Relaxed structures: F-43m GaSb(110) on P63/mmc BaAgSb(10-10)

5 cells of GaSb(110) on 3 of BaAgSb(10-10), with [1-11] along [1-21-3]; the film is strained by +3.2% and −1.8% in the plane and −0.6% along its normal. The learned potential PET-MAD placed the film on the substrate, for up to three pairs of terminations. DFT then relaxed up to 6 Å on each side of the interface, with the rest of the substrate held and the rest of the film rigid, and the same atoms of each slab alone.

The interface (36 Ag, 36 Ba, 55 Ga and 91 Sb atoms), relaxed in r2SCAN+rVV10:
218
Lattice="4.8441 9.2083 0 -9.6881 9.2083 0 0 0 64" pbc="T T F"
Ag -2.42 6.901 7.465
Ag 2.424 6.901 7.465
Ag -2.42 16.109 7.465
Sb -4.842 6.899 8.528
Sb 0.002 6.899 8.528
Sb -4.842 16.107 8.528
Ba -2.421 4.609 10.016
Ba 2.423 4.609 10.016
Ba -7.262 9.203 10.014
Ba -2.418 9.203 10.014
Ba 2.426 9.203 10.014
Ba -2.421 13.817 10.016
Sb 0.003 2.301 11.267
Ag -4.843 6.907 11.33
Ag 0.001 6.907 11.33
Sb -4.841 11.509 11.267
Sb 0.003 11.509 11.267
Ag -4.843 16.116 11.33
Sb -7.266 6.906 12.729
Sb -2.422 6.906 12.729
Sb 2.422 6.906 12.729
Ag -2.417 2.301 12.75
Ag -7.261 11.51 12.75
Ag -2.417 11.51 12.75
Ba 0 0 14.134
Ba -4.844 4.604 14.134
Ba 0 4.604 14.134
Ba -4.844 9.208 14.134
Ba 0 9.208 14.134
Ba -4.844 13.812 14.134
Sb -2.422 2.302 15.532
Ag -7.266 6.906 15.532
Ag -2.422 6.906 15.532
Ag 2.422 6.906 15.532
Sb -7.266 11.51 15.532
Sb -2.422 11.51 15.532
Ag 0 2.302 16.93
Sb -4.844 6.906 16.93
Sb 0 6.906 16.93
Ag -4.844 11.51 16.93
Ag 0 11.51 16.93
Sb -4.844 16.115 16.93
Ba -2.422 4.604 18.329
Ba 2.422 4.604 18.329
Ba -7.266 9.208 18.329
Ba -2.422 9.208 18.329
Ba 2.422 9.208 18.329
Ba -2.422 13.812 18.329
Sb 0 2.302 19.727
Ag -4.844 6.906 19.727
Ag 0 6.906 19.727
Sb -4.844 11.51 19.727
Sb 0 11.51 19.727
Ag -4.844 16.115 19.727
Ag -2.422 2.302 21.125
Sb -7.266 6.906 21.125
Sb -2.422 6.906 21.125
Sb 2.422 6.906 21.125
Ag -7.266 11.51 21.125
Ag -2.422 11.51 21.125
Ba 0 0 22.524
Ba -4.844 4.604 22.524
Ba 0 4.604 22.524
Ba -4.844 9.208 22.524
Ba 0 9.208 22.524
Ba -4.844 13.812 22.524
Sb -2.422 2.302 23.922
Ag -7.266 6.906 23.922
Ag -2.422 6.906 23.922
Ag 2.422 6.906 23.922
Sb -7.266 11.51 23.922
Sb -2.422 11.51 23.922
Ag 0 2.302 25.321
Sb -4.844 6.906 25.321
Sb 0 6.906 25.321
Ag -4.844 11.51 25.321
Ag 0 11.51 25.321
Sb -4.844 16.115 25.321
Ba -2.422 4.604 26.719
Ba 2.422 4.604 26.719
Ba -7.266 9.208 26.719
Ba -2.422 9.208 26.719
Ba 2.422 9.208 26.719
Ba -2.422 13.812 26.719
Sb 0.079 2.312 28.095
Ag -4.825 6.936 28.111
Ag -0.002 6.909 28.102
Sb -0.059 11.52 28.137
Ag -4.852 16.055 28.106
Sb -4.805 11.49 28.176
Ag -2.395 2.301 29.225
Ag -7.214 11.519 29.514
Sb -2.409 16.093 29.533
Sb -2.382 6.949 29.561
Sb 2.381 6.881 29.551
Ag -2.442 11.728 29.627
Ba -4.846 18.249 30.737
Ba 0.018 4.652 30.937
Ba -4.783 4.756 30.854
Ba -0.011 9.22 30.913
Ba -4.766 9.063 31.019
Ba -4.965 13.883 31.007
Sb -2.398 2.291 31.887
Sb -7.121 11.182 32.299
Sb -2.421 12.127 32.493
Ag -0.006 1.968 33.029
Ag 0.074 11.646 33.227
Ag -4.663 11.192 33.766
Sb -6.138 7.159 34.356
Sb -5.257 14.819 34.494
Sb -2.347 8.88 34.579
Ga -2.665 14.046 34.558
Ga -6.722 12.603 34.732
Sb 0.398 3.99 34.883
Ga -3.74 6.823 35.346
Sb 1.433 10.687 35.275
Ga -0.791 1.585 35.415
Ga 0.011 8.603 35.668
Ga -6.798 8.434 36.708
Sb -5.703 10.861 36.717
Ga -3.067 10.314 36.811
Sb -1.947 12.709 36.842
Ga -5.848 15.819 36.867
Sb -4.606 18.152 36.951
Sb -2.854 5.205 37.167
Sb 1.187 6.947 37.213
Ga 0.608 12.193 37.222
Ga -0.247 4.768 37.266
Sb -6.207 7.162 39.042
Ga -6.367 12.119 39.041
Ga -0.6 1.059 39.126
Sb -2.313 9.011 39.062
Ga -2.574 14.002 39.092
Sb -5.192 14.489 39.09
Sb 0.667 3.339 39.225
Ga -3.594 6.714 39.205
Ga 0.322 8.511 39.189
Sb 1.607 10.787 39.211
Ga -0.142 4.791 41.277
Sb -2.778 5.268 41.278
Sb 1.097 7.11 41.278
Ga -6.924 8.474 41.277
Ga -3.048 10.316 41.277
Sb -5.684 10.793 41.278
Ga 0.827 12.158 41.277
Sb -1.809 12.635 41.278
Ga -5.955 15.841 41.277
Sb -4.715 18.16 41.278
Ga -0.626 1.108 43.425
Sb 0.613 3.426 43.426
Ga -3.533 6.633 43.425
Sb -6.169 7.11 43.426
Ga 0.342 8.474 43.425
Sb -2.293 8.951 43.426
Sb 1.582 10.793 43.426
Ga -6.439 12.158 43.425
Ga -2.564 13.999 43.425
Sb -5.2 14.476 43.426
Ga -0.142 4.791 45.572
Sb -2.778 5.268 45.574
Sb 1.097 7.11 45.574
Ga -6.924 8.474 45.572
Ga -3.048 10.316 45.572
Sb -5.684 10.793 45.574
Ga 0.827 12.158 45.572
Sb -1.809 12.635 45.574
Ga -5.955 15.841 45.572
Sb -4.715 18.16 45.574
Ga -0.626 1.108 47.72
Sb 0.613 3.426 47.721
Ga -3.533 6.633 47.72
Sb -6.169 7.11 47.721
Ga 0.342 8.474 47.72
Sb -2.293 8.951 47.721
Sb 1.582 10.793 47.721
Ga -6.439 12.158 47.72
Ga -2.564 13.999 47.72
Sb -5.2 14.476 47.721
Ga -0.142 4.791 49.868
Sb -2.778 5.268 49.869
Sb 1.097 7.11 49.869
Ga -6.924 8.474 49.868
Ga -3.048 10.316 49.868
Sb -5.684 10.793 49.869
Ga 0.827 12.158 49.868
Sb -1.809 12.635 49.869
Ga -5.955 15.841 49.868
Sb -4.715 18.16 49.869
Ga -0.635 1.121 52.002
Sb 0.601 3.449 52.033
Ga -3.542 6.646 52.002
Sb -6.181 7.133 52.033
Ga 0.334 8.488 52.002
Sb -2.305 8.975 52.033
Sb 1.57 10.816 52.033
Ga -6.448 12.171 52.002
Ga -2.573 14.013 52.002
Sb -5.212 14.5 52.033
Sb -2.774 5.254 54.133
Sb 1.101 7.096 54.133
Sb -5.681 10.779 54.133
Sb -1.805 12.621 54.133
Sb -4.712 18.146 54.133
Ga -0.133 4.769 54.25
Ga -6.915 8.453 54.25
Ga -3.04 10.294 54.25
Ga 0.835 12.136 54.25
Ga -5.946 15.819 54.25
Ga -0.832 1.526 55.777
Ga -3.739 7.051 55.777
Ga 0.136 8.893 55.777
Ga -6.645 12.576 55.777
Ga -2.77 14.418 55.777
Sb 0.54 3.611 56.562
Sb -6.241 7.294 56.562
Sb -2.366 9.136 56.562
Sb 1.509 10.977 56.562
Sb -5.273 14.661 56.562

The strained slab of F-43m GaSb(110) alone (55 Ga and 55 Sb atoms), relaxed in r2SCAN+rVV10:
110
Lattice="4.8441 9.2083 0 -9.6881 9.2083 0 0 0 35.84" pbc="T T F"
Sb 0.569 3.632 6.931
Sb -6.212 7.314 6.933
Sb -2.337 9.157 6.931
Sb 1.538 10.998 6.931
Sb -5.243 14.682 6.931
Ga -0.804 1.546 7.712
Ga -3.709 7.071 7.712
Ga 0.165 8.913 7.713
Ga -6.617 12.596 7.713
Ga -2.742 14.437 7.713
Ga -0.103 4.789 9.243
Ga -6.885 8.473 9.243
Ga -3.01 10.314 9.244
Ga 0.867 12.155 9.243
Ga -5.915 15.838 9.242
Sb -2.743 5.275 9.355
Sb 1.132 7.116 9.355
Sb -5.65 10.8 9.356
Sb -1.773 12.641 9.355
Sb -4.68 18.166 9.354
Ga -0.602 1.136 11.492
Sb 0.633 3.465 11.46
Ga -3.509 6.661 11.492
Sb -6.148 7.148 11.459
Ga 0.367 8.503 11.492
Sb -2.273 8.989 11.46
Sb 1.603 10.831 11.46
Ga -6.415 12.186 11.492
Ga -2.54 14.028 11.492
Sb -5.179 14.516 11.459
Ga -0.111 4.809 13.625
Sb -2.747 5.286 13.626
Sb 1.129 7.128 13.626
Ga -6.893 8.492 13.625
Ga -3.017 10.334 13.625
Sb -5.653 10.811 13.626
Ga 0.858 12.176 13.625
Sb -1.778 12.653 13.626
Ga -5.924 15.859 13.625
Sb -4.684 18.178 13.626
Ga -0.595 1.126 15.772
Sb 0.644 3.444 15.773
Ga -3.502 6.651 15.772
Sb -6.138 7.128 15.773
Ga 0.373 8.492 15.772
Sb -2.262 8.969 15.773
Sb 1.613 10.811 15.773
Ga -6.408 12.176 15.772
Ga -2.533 14.018 15.772
Sb -5.169 14.494 15.773
Ga -0.111 4.809 17.92
Sb -2.747 5.286 17.921
Sb 1.129 7.128 17.921
Ga -6.893 8.492 17.92
Ga -3.017 10.334 17.92
Sb -5.653 10.811 17.921
Ga 0.858 12.176 17.92
Sb -1.778 12.653 17.921
Ga -5.924 15.859 17.92
Sb -4.684 18.178 17.921
Ga -0.595 1.126 20.068
Sb 0.644 3.444 20.069
Ga -3.502 6.651 20.068
Sb -6.138 7.128 20.069
Ga 0.373 8.492 20.068
Sb -2.262 8.969 20.069
Sb 1.613 10.811 20.069
Ga -6.408 12.176 20.068
Ga -2.533 14.018 20.068
Sb -5.169 14.494 20.069
Ga -0.111 4.809 22.215
Sb -2.747 5.286 22.216
Sb 1.129 7.128 22.216
Ga -6.893 8.492 22.215
Ga -3.017 10.334 22.215
Sb -5.653 10.811 22.216
Ga 0.858 12.176 22.215
Sb -1.778 12.653 22.216
Ga -5.924 15.859 22.215
Sb -4.684 18.178 22.216
Ga -0.604 1.139 24.349
Ga -3.511 6.664 24.349
Ga 0.365 8.506 24.349
Ga -6.417 12.19 24.349
Ga -2.542 14.031 24.349
Sb 0.632 3.468 24.381
Sb -6.149 7.151 24.381
Sb -2.274 8.993 24.381
Sb 1.601 10.834 24.381
Sb -5.181 14.518 24.381
Sb -2.743 5.272 26.481
Sb 1.132 7.114 26.481
Sb -5.649 10.797 26.481
Sb -1.774 12.639 26.481
Sb -4.681 18.164 26.481
Ga -0.102 4.787 26.597
Ga -6.884 8.471 26.597
Ga -3.009 10.312 26.597
Ga 0.867 12.154 26.597
Ga -5.915 15.838 26.597
Ga -0.801 1.544 28.125
Ga -3.708 7.069 28.125
Ga 0.168 8.911 28.125
Ga -6.614 12.594 28.125
Ga -2.739 14.436 28.125
Sb 0.571 3.629 28.909
Sb -6.21 7.312 28.909
Sb -2.335 9.154 28.909
Sb 1.54 10.995 28.909
Sb -5.241 14.679 28.909
